Relaxed surfaces of La3O7N (P-1)

Miller indices refer to the conventional cell with roughly a = 13.9 Å, b = 13.2 Å, c = 4.0 Å, alpha = 81.2°, beta = 90.0°, gamma = 83.1°. A slab's termination, or an adsorbate's site, needn't be the most stable one. Unless it was free, the lattice is the bulk crystal's, which may come from another functional.

A (010) slab (12 La, 4 N and 28 O atoms), relaxed in r2SCAN:
44
Lattice="4.0817 0 0 0.0509 13.8656 0 0 0 27.0047" pbc="T T F"
O 1.068 8.262 7.941
La 3.11 7.381 8.624
O 3.188 12.462 8.628
O 1.817 0.311 8.778
O 3.679 3.726 8.765
La 1.075 10.463 8.767
O 0.976 5.391 8.988
N 2.777 13.497 9.231
N 0.532 4.259 9.343
O 3.12 9.593 9.335
O 1.051 3.716 10.371
O 3.305 13.794 10.357
O 3.139 7.125 10.856
O 1.105 10.78 10.978
La 3.105 2.528 11.864
La 3.136 9.486 11.922
La 1.112 6.113 11.97
La 1.109 12.805 12.132
O 1.06 1.389 12.4
O 3.139 4.672 12.497
O 1.094 8.341 12.705
O 3.157 11.944 12.816
O 3.108 2.352 14.188
O 1.089 5.955 14.299
O 3.126 9.624 14.508
O 1.124 12.907 14.604
La 1.075 1.491 14.873
La 1.072 8.183 15.035
La 3.13 4.81 15.083
La 3.16 11.768 15.14
O 1.078 3.516 16.027
O 3.126 7.17 16.149
O 2.96 0.502 16.648
O 1.133 10.58 16.633
O 3.145 4.703 17.67
N 1.651 10.037 17.661
N 3.488 0.799 17.774
O 1.208 8.904 18.017
O 0.316 0.12 18.227
La 1.108 3.833 18.238
O 2.586 10.57 18.24
O 3.077 1.834 18.377
La 3.155 6.915 18.381
O 1.115 6.033 19.064
